Relaxed structures: P213 RhSi(110) on C2/m Pt3Si(10-1)

3 cells of RhSi(110) on 2 of Pt3Si(10-1), with [1-11] along [010]; the film is strained by −1.9% and −3.2% in the plane and +2.6% along its normal. The learned potential PET-MAD placed the film on the substrate, for up to three pairs of terminations. DFT then relaxed up to 6 Å on each side of the interface, with the rest of the substrate held and the rest of the film rigid, and the same atoms of each slab alone.

The interface (60 Pt, 48 Rh and 68 Si atoms), relaxed in r2SCAN+rVV10:
176
Lattice="0 7.8436 0 -11.2338 0 0 0 0 40.32" pbc="T T F"
Si -9.88 0.005 6.955
Si -4.263 0.005 6.955
Pt -7.129 3.924 7.312
Pt -1.512 3.924 7.312
Pt -8.662 1.789 7.829
Pt -3.045 1.789 7.829
Pt -8.664 6.06 7.826
Pt -3.047 6.06 7.826
Pt -5.871 1.477 7.871
Pt -0.254 1.477 7.871
Pt -5.87 6.37 7.87
Pt -0.254 6.37 7.87
Pt -10.26 3.924 8.688
Pt -4.643 3.924 8.688
Si -7.452 0 8.895
Si -1.835 0 8.895
Si -6.948 3.925 9.517
Si -1.331 3.925 9.517
Pt -9.827 0.005 9.785
Pt -4.21 0.005 9.785
Pt -8.606 2.501 10.55
Pt -2.989 2.501 10.55
Pt -8.605 5.349 10.548
Pt -2.988 5.349 10.548
Pt -5.776 2.131 10.593
Pt -0.159 2.131 10.593
Pt -5.775 5.72 10.593
Pt -0.158 5.72 10.593
Pt -7.4 0.003 11.272
Pt -1.783 0.003 11.272
Si -10.186 3.926 11.68
Si -4.569 3.926 11.68
Si -9.782 0 12.116
Si -4.165 0 12.116
Pt -6.981 3.922 12.463
Pt -1.364 3.922 12.463
Pt -5.751 1.44 13.243
Pt -0.134 1.44 13.243
Pt -8.559 1.778 13.243
Pt -2.943 1.778 13.243
Pt -8.559 6.065 13.243
Pt -2.943 6.065 13.243
Pt -5.751 6.404 13.243
Pt -0.134 6.404 13.243
Pt -10.139 3.922 14.022
Pt -4.521 3.922 14.022
Si -1.734 0.005 14.314
Si -7.338 7.837 14.381
Si -6.969 3.863 14.805
Si -1.354 3.982 14.799
Pt -9.725 0.006 15.171
Pt -4.09 7.832 15.16
Pt -5.728 5.647 15.83
Pt -5.675 2.142 15.912
Pt -0.125 2.177 15.882
Pt -2.911 2.56 15.94
Pt -0.102 5.715 15.89
Pt -8.529 2.431 15.978
Pt -8.526 5.372 15.965
Pt -2.951 5.341 16.052
Pt -1.613 0.024 16.651
Pt -7.206 7.827 16.75
Si -10.116 3.92 16.973
Si -4.541 3.922 17.222
Si -9.483 7.783 17.512
Si -3.854 7.802 17.495
Pt -6.964 3.881 17.735
Pt -1.1 3.947 17.934
Pt -5.523 6.33 18.402
Pt -5.473 1.345 18.528
Pt -11.228 6.45 18.528
Pt -11.062 1.45 18.551
Pt -2.703 1.882 18.629
Pt -2.77 5.991 18.778
Pt -8.27 6.09 18.839
Pt -8.236 1.597 18.866
Pt -9.814 3.878 19.323
Si -1.544 0.092 19.565
Pt -5.045 3.922 19.649
Si -7.376 3.938 20.144
Si -0.531 4.755 20.351
Si -5.432 7.432 20.351
Si -8.185 7.711 20.521
Si -4.042 2.009 20.552
Si -10.393 1.35 20.82
Rh -2.672 3.995 21.03
Rh -6.473 1.496 21.146
Si -2.833 6.402 21.142
Rh -10.316 6.771 21.117
Rh -8.808 2.884 21.743
Rh -5.029 5.577 21.796
Rh -1.329 0.325 21.884
Rh -7.84 5.613 21.857
Rh -0.317 2.998 22.101
Rh -4.092 0.353 22.194
Si -9.951 4.799 22.659
Rh -1.077 5.559 22.743
Rh -8.57 0.321 22.833
Si -2.467 2.235 22.763
Rh -4.771 2.966 22.81
Si -6.312 7.351 22.819
Si -7.072 2.204 23.374
Si -3.319 4.788 23.359
Si -10.82 7.385 23.406
Si -6.202 4.762 23.735
Si -9.916 2.184 23.833
Si -2.426 7.397 23.898
Si -0.9 3.819 24.446
Rh -8.381 4.033 24.421
Si -4.655 1.223 24.498
Rh -0.875 1.391 24.481
Si -8.407 6.429 24.475
Rh -4.665 6.608 24.474
Rh -6.886 0.364 25.13
Rh -3.125 2.987 25.137
Rh -10.636 5.586 25.1
Rh -9.694 0.368 25.537
Rh -5.971 2.991 25.507
Rh -2.208 5.602 25.503
Rh -2.979 0.376 26.163
Si -8.149 2.17 26.184
Rh -10.469 2.99 26.163
Si -4.404 4.785 26.184
Rh -6.724 5.605 26.163
Si -0.659 7.399 26.184
Si -1.47 2.18 26.78
Si -8.959 4.795 26.78
Si -5.214 7.409 26.78
Si -4.29 2.182 27.232
Si -0.545 4.797 27.232
Si -8.034 7.411 27.232
Si -10.266 1.211 27.836
Si -6.521 3.825 27.836
Si -2.777 6.44 27.836
Rh -6.513 1.383 27.851
Rh -2.769 3.998 27.851
Rh -10.258 6.612 27.851
Rh -1.262 0.354 28.479
Rh -8.751 2.969 28.479
Rh -5.006 5.583 28.479
Rh -4.081 0.37 28.845
Rh -0.336 2.984 28.845
Rh -7.825 5.599 28.845
Rh -8.584 0.364 29.531
Si -2.553 2.175 29.542
Rh -4.839 2.978 29.531
Si -10.042 4.79 29.542
Rh -1.095 5.593 29.531
Si -6.297 7.404 29.542
Si -7.097 2.16 30.166
Si -3.352 4.775 30.166
Si -10.841 7.389 30.166
Si -9.945 2.188 30.582
Si -6.201 4.803 30.582
Si -2.456 7.417 30.582
Rh -0.956 1.431 31.114
Rh -8.445 4.045 31.114
Rh -4.7 6.66 31.114
Si -4.687 1.252 31.368
Si -0.942 3.866 31.368
Si -8.431 6.481 31.368
Rh -6.913 0.366 31.944
Rh -3.169 2.981 31.944
Rh -10.658 5.595 31.944
Rh -9.805 0.392 32.162
Rh -6.06 3.006 32.162
Rh -2.316 5.621 32.162
Si -8.194 2.149 32.826
Si -4.45 4.763 32.826
Si -0.705 7.378 32.826
Rh -2.934 0.368 32.85
Rh -10.423 2.982 32.85
Rh -6.679 5.597 32.85
Si -1.419 2.162 33.388
Si -8.908 4.777 33.388
Si -5.163 7.391 33.388

The strained slab of P213 RhSi(110) alone (48 Rh and 48 Si atoms), relaxed in r2SCAN+rVV10:
96
Lattice="0 7.8436 0 -11.2338 0 0 0 0 25.92" pbc="T T F"
Si -4.305 2.25 6.516
Si -0.56 4.864 6.516
Si -8.05 7.479 6.516
Si -10.317 1.164 7.063
Rh -6.493 1.401 7.084
Si -6.572 3.778 7.064
Rh -2.748 4.016 7.084
Si -2.828 6.393 7.064
Rh -10.237 6.63 7.084
Rh -1.281 0.227 7.787
Rh -8.77 2.842 7.787
Rh -5.025 5.457 7.787
Rh -4.085 0.324 7.998
Rh -0.34 2.939 7.998
Rh -7.829 5.553 7.998
Si -2.475 2.105 8.613
Si -9.964 4.72 8.613
Si -6.22 7.334 8.613
Rh -8.545 0.285 8.799
Rh -4.8 2.899 8.799
Rh -1.056 5.514 8.799
Si -7.074 2.139 9.338
Si -3.329 4.753 9.338
Si -10.818 7.368 9.338
Si -9.924 2.168 9.781
Si -6.179 4.783 9.781
Si -2.434 7.397 9.781
Si -4.653 1.166 10.421
Rh -0.886 1.376 10.425
Si -0.908 3.781 10.421
Rh -8.376 3.991 10.425
Si -8.397 6.395 10.421
Rh -4.631 6.605 10.425
Rh -6.881 0.337 11.086
Rh -3.137 2.951 11.086
Rh -10.626 5.566 11.086
Rh -9.698 0.353 11.473
Rh -5.954 2.967 11.473
Rh -2.209 5.582 11.473
Rh -2.966 0.352 12.116
Si -8.135 2.147 12.137
Rh -10.455 2.967 12.116
Si -4.391 4.761 12.137
Rh -6.711 5.582 12.116
Si -0.646 7.376 12.137
Si -1.456 2.157 12.733
Si -8.945 4.771 12.733
Si -5.201 7.386 12.733
Si -4.277 2.159 13.185
Si -0.532 4.773 13.185
Si -8.021 7.388 13.185
Si -10.253 1.187 13.789
Rh -6.5 1.36 13.804
Si -6.508 3.802 13.789
Rh -2.756 3.974 13.804
Si -2.764 6.416 13.789
Rh -10.245 6.589 13.804
Rh -1.248 0.331 14.432
Rh -8.738 2.945 14.432
Rh -4.993 5.56 14.432
Rh -4.067 0.346 14.798
Rh -0.323 2.961 14.798
Rh -7.812 5.575 14.798
Rh -8.57 0.34 15.484
Si -2.539 2.152 15.495
Rh -4.826 2.955 15.484
Si -10.029 4.766 15.495
Rh -1.081 5.569 15.484
Si -6.284 7.381 15.495
Si -7.083 2.137 16.119
Si -3.339 4.751 16.119
Si -10.828 7.366 16.119
Si -9.932 2.165 16.535
Si -6.188 4.779 16.535
Si -2.443 7.394 16.535
Rh -0.942 1.407 17.067
Rh -8.432 4.022 17.067
Rh -4.687 6.636 17.067
Si -4.674 1.229 17.321
Si -0.929 3.843 17.321
Si -8.418 6.458 17.321
Rh -6.9 0.343 17.897
Rh -3.155 2.958 17.897
Rh -10.645 5.572 17.897
Rh -9.791 0.368 18.115
Rh -6.047 2.983 18.115
Rh -2.302 5.597 18.115
Rh -2.921 0.345 18.803
Si -8.181 2.125 18.779
Rh -10.41 2.959 18.803
Si -4.436 4.74 18.779
Rh -6.665 5.574 18.803
Si -0.692 7.354 18.779
Si -1.406 2.139 19.341
Si -8.895 4.753 19.341
Si -5.15 7.368 19.341
